Relaxed structures from a DFT study of these cases:
- B in place of one Si atom in the top plane of the Ni/Si-terminated NiSi(010) surface; axes b < a < c
- B in place of one Si atom 1.6 Å below the Ni/Si-terminated NiSi(010) surface; axes b < a < c
- B in place of one Si atom 3.3 Å below the Ni/Si-terminated NiSi(010) surface; axes b < a < c
- B in place of one Si atom 5.0 Å below the Ni/Si-terminated NiSi(010) surface; axes b < a < c

They can include metastable forms, forms that only their symmetry keeps from distorting, and reference structures, such as a clean host or a free molecule. Many lattices were held, and may come from another functional. Learned potentials proposed many of the starting structures, and made any amorphous part.

A slab (1 B, 28 Ni and 27 Si atoms), relaxed in rev-vdW-DF2 with the first 16 atoms held:
56
Lattice="7.6088 0 0 -0.6272 7.5829 0 0 0 23.6" pbc="T T F"
Ni 6.301 1.15 5.5
Ni 0.941 2.583 5.5
Si 3.208 2.787 5.5
Si 6.317 3.427 5.5
Ni 2.183 4.942 5.5
Ni 4.431 6.374 5.5
Si 6.699 6.578 5.5
Si 2.199 7.218 5.5
Si 4.782 0.365 7.181
Si 0.283 1.005 7.181
Ni 2.55 1.209 7.181
Ni 4.799 2.641 7.181
Si 0.664 4.156 7.181
Si 3.774 4.796 7.181
Ni 6.041 5 7.181
Ni 0.681 6.433 7.181
Si 3.197 2.79 8.838
Si 6.322 3.414 8.834
Si 6.684 6.586 8.83
Si 2.207 7.206 8.833
Ni 6.29 1.142 8.875
Ni 0.932 2.572 8.873
Ni 2.172 4.932 8.869
Ni 4.421 6.365 8.872
Si 4.762 0.37 10.526
Si 0.289 0.981 10.523
Ni 2.556 1.205 10.517
Ni 4.802 2.649 10.521
Si 0.641 4.162 10.518
Si 3.778 4.778 10.521
Ni 6.045 5 10.51
Ni 0.681 6.437 10.506
Ni 6.304 1.148 12.172
Ni 0.933 2.581 12.168
Si 3.194 2.793 12.183
Si 6.335 3.441 12.211
Ni 2.169 4.931 12.172
Ni 4.42 6.363 12.172
Si 6.688 6.568 12.176
Si 2.157 7.193 12.209
Si 4.731 0.399 13.801
Ni 2.542 1.206 13.844
Ni 4.802 2.655 13.822
Si 3.798 4.759 13.849
Si 0.305 1.017 13.879
Si 0.68 4.171 13.892
Ni 6.08 5.013 13.928
Ni 0.59 6.447 13.923
B 6.387 6.807 14.868
Ni 6.268 1.055 15.321
Ni 4.49 6.371 15.292
Ni 0.928 2.561 15.418
Ni 2.211 4.909 15.389
Si 2.304 7.15 15.432
Si 3.192 2.838 15.503
Si 6.376 3.335 15.494

A slab (1 B, 28 Ni and 27 Si atoms), relaxed in rev-vdW-DF2 with the first 16 atoms held:
56
Lattice="7.6088 0 0 -0.6272 7.5829 0 0 0 23.6" pbc="T T F"
Ni 6.301 1.15 5.5
Ni 0.941 2.583 5.5
Si 3.208 2.787 5.5
Si 6.317 3.427 5.5
Ni 2.183 4.942 5.5
Ni 4.431 6.374 5.5
Si 6.699 6.578 5.5
Si 2.199 7.218 5.5
Si 4.782 0.365 7.181
Si 0.283 1.005 7.181
Ni 2.55 1.209 7.181
Ni 4.799 2.641 7.181
Si 0.664 4.156 7.181
Si 3.774 4.796 7.181
Ni 6.041 5 7.181
Ni 0.681 6.433 7.181
Si 3.188 2.799 8.827
Si 6.322 3.415 8.831
Si 6.686 6.581 8.834
Si 2.214 7.201 8.826
Ni 6.288 1.135 8.867
Ni 0.924 2.568 8.879
Ni 2.177 4.936 8.877
Ni 4.428 6.366 8.861
Si 0.249 0.972 10.544
Ni 2.545 1.193 10.483
Ni 4.8 2.637 10.484
Si 0.635 4.177 10.502
Si 3.804 4.827 10.532
Ni 6.05 5.006 10.523
Ni 0.678 6.45 10.519
Si 4.79 0.348 10.55
Ni 0.94 2.571 12.103
Si 3.19 2.803 12.102
Ni 2.176 4.951 12.126
Si 6.326 3.371 12.159
Si 6.68 6.57 12.199
Si 2.253 7.234 12.183
Ni 6.255 1.101 12.264
Ni 4.406 6.42 12.317
B 4.653 0.471 13.799
Si 0.379 1.006 13.802
Ni 2.602 1.243 13.779
Ni 4.739 2.55 13.766
Si 0.685 4.155 13.816
Si 3.775 4.663 13.8
Ni 6.053 4.924 13.801
Ni 0.716 6.43 13.792
Ni 4.421 6.446 14.969
Ni 6.178 1.054 15.063
Ni 2.188 4.943 15.331
Si 6.628 6.634 15.313
Si 2.383 7.223 15.297
Ni 0.933 2.555 15.355
Si 6.37 3.273 15.355
Si 3.189 2.853 15.514

A slab (1 B, 28 Ni and 27 Si atoms), relaxed in rev-vdW-DF2 with the first 16 atoms held:
56
Lattice="7.6088 0 0 -0.6272 7.5829 0 0 0 23.6" pbc="T T F"
Ni 6.301 1.15 5.5
Ni 0.941 2.583 5.5
Si 3.208 2.787 5.5
Si 6.317 3.427 5.5
Ni 2.183 4.942 5.5
Ni 4.431 6.374 5.5
Si 6.699 6.578 5.5
Si 2.199 7.218 5.5
Si 4.782 0.365 7.181
Si 0.283 1.005 7.181
Ni 2.55 1.209 7.181
Ni 4.799 2.641 7.181
Si 0.664 4.156 7.181
Si 3.774 4.796 7.181
Ni 6.041 5 7.181
Ni 0.681 6.433 7.181
Si 3.187 2.773 8.836
Si 6.323 3.408 8.828
Ni 2.164 4.939 8.848
Si 6.7 6.586 8.846
Ni 6.295 1.137 8.867
Ni 0.928 2.568 8.883
Ni 4.424 6.372 8.874
Si 2.197 7.22 8.853
Si 4.763 0.373 10.537
Si 0.278 0.995 10.542
Ni 4.788 2.637 10.506
Si 0.64 4.192 10.507
Si 3.761 4.736 10.473
Ni 6.054 4.989 10.482
Ni 2.559 1.212 10.566
Ni 0.694 6.467 10.55
Ni 4.415 6.262 12.014
Ni 0.938 2.61 12.134
Ni 6.277 1.161 12.165
Si 3.233 2.832 12.233
Si 6.281 3.419 12.181
Ni 2.17 4.934 12.168
Si 6.646 6.641 12.179
Si 2.303 7.21 12.261
Ni 2.534 1.251 13.805
Si 0.611 4.204 13.778
Ni 6.014 5.08 13.771
Si 0.242 1.068 13.865
Ni 4.778 2.787 13.94
Si 3.755 4.961 13.944
Ni 0.629 6.488 13.856
Ni 4.471 7.283 14.165
B 4.213 1.203 15.14
Si 2.443 7.065 15.298
Ni 6.227 1.398 15.43
Ni 0.843 2.646 15.375
Ni 2.058 4.888 15.394
Si 6.395 6.759 15.382
Si 3.088 2.877 15.585
Si 6.454 3.688 15.576

A slab (1 B, 28 Ni and 27 Si atoms), relaxed in rev-vdW-DF2 with the first 16 atoms held:
56
Lattice="7.6088 0 0 -0.6272 7.5829 0 0 0 23.6" pbc="T T F"
Ni 6.301 1.15 5.5
Ni 0.941 2.583 5.5
Si 3.208 2.787 5.5
Si 6.317 3.427 5.5
Ni 2.183 4.942 5.5
Ni 4.431 6.374 5.5
Si 6.699 6.578 5.5
Si 2.199 7.218 5.5
Si 4.782 0.365 7.181
Si 0.283 1.005 7.181
Ni 2.55 1.209 7.181
Ni 4.799 2.641 7.181
Si 0.664 4.156 7.181
Si 3.774 4.796 7.181
Ni 6.041 5 7.181
Ni 0.681 6.433 7.181
Si 6.286 3.393 8.846
Ni 2.182 4.941 8.846
Si 6.676 6.585 8.819
Ni 6.288 1.14 8.885
Ni 0.942 2.57 8.85
Si 3.218 2.768 8.867
Ni 4.413 6.365 8.873
Si 2.201 7.234 8.85
Si 4.748 0.379 10.505
Si 0.334 0.986 10.492
Si 0.644 4.164 10.459
Si 3.759 4.721 10.509
Ni 6.037 4.988 10.478
Ni 0.686 6.431 10.464
Ni 2.583 1.257 10.602
Ni 4.721 2.653 10.684
Ni 6.32 1.144 12.084
Ni 1.038 2.617 12.108
B 3.1 2.85 12.131
Si 6.416 3.422 12.133
Ni 2.174 4.881 12.118
Ni 4.431 6.328 12.088
Si 6.693 6.584 12.134
Si 2.206 7.133 12.13
Ni 4.701 2.639 13.497
Ni 2.573 1.254 13.608
Si 4.764 0.378 13.71
Si 3.782 4.736 13.739
Si 0.316 1.023 13.754
Si 0.66 4.172 13.82
Ni 6.041 4.988 13.77
Ni 0.674 6.446 13.806
Ni 6.239 1.144 15.239
Ni 4.399 6.355 15.249
Ni 0.919 2.554 15.308
Si 3.215 2.814 15.327
Ni 2.204 4.927 15.293
Si 2.288 7.249 15.335
Si 6.303 3.369 15.354
Si 6.63 6.682 15.374

A slab (1 B, 28 Ni and 27 Si atoms), relaxed in rev-vdW-DF2 with the first 16 atoms held:
56
Lattice="7.6088 0 0 -0.6272 7.5829 0 0 0 23.6" pbc="T T F"
Ni 6.301 1.15 5.5
Ni 0.941 2.583 5.5
Si 3.208 2.787 5.5
Si 6.317 3.427 5.5
Ni 2.183 4.942 5.5
Ni 4.431 6.374 5.5
Si 6.699 6.578 5.5
Si 2.199 7.218 5.5
Si 4.782 0.365 7.181
Si 0.283 1.005 7.181
Ni 2.55 1.209 7.181
Ni 4.799 2.641 7.181
Si 0.664 4.156 7.181
Si 3.774 4.796 7.181
Ni 6.041 5 7.181
Ni 0.681 6.433 7.181
Ni 6.3 1.15 8.839
Si 3.18 2.799 8.808
Si 6.377 3.426 8.824
Ni 4.428 6.351 8.835
Si 6.679 6.586 8.79
Si 2.208 7.166 8.809
Ni 2.121 4.897 8.941
Ni 0.918 2.649 9.009
Si 0.305 0.905 10.449
Ni 2.561 1.188 10.443
Ni 4.83 2.644 10.443
B 0.586 4.238 10.435
Si 3.841 4.753 10.446
Ni 0.65 6.328 10.449
Si 4.751 0.371 10.456
Ni 6.098 4.992 10.453
Ni 0.922 2.656 11.855
Ni 2.122 4.898 11.933
Ni 6.302 1.151 12.07
Si 3.189 2.792 12.079
Si 6.369 3.427 12.079
Ni 4.427 6.355 12.08
Si 6.683 6.577 12.125
Si 2.198 7.168 12.089
Si 4.769 0.38 13.741
Si 0.318 1.05 13.702
Ni 2.561 1.203 13.718
Ni 4.787 2.655 13.74
Si 0.696 4.138 13.687
Si 3.741 4.786 13.706
Ni 6.036 4.973 13.746
Ni 0.674 6.426 13.743
Ni 6.293 1.133 15.243
Ni 0.931 2.563 15.279
Ni 2.153 4.908 15.276
Ni 4.397 6.341 15.251
Si 6.648 6.658 15.329
Si 3.176 2.854 15.383
Si 6.418 3.396 15.36
Si 2.259 7.183 15.373
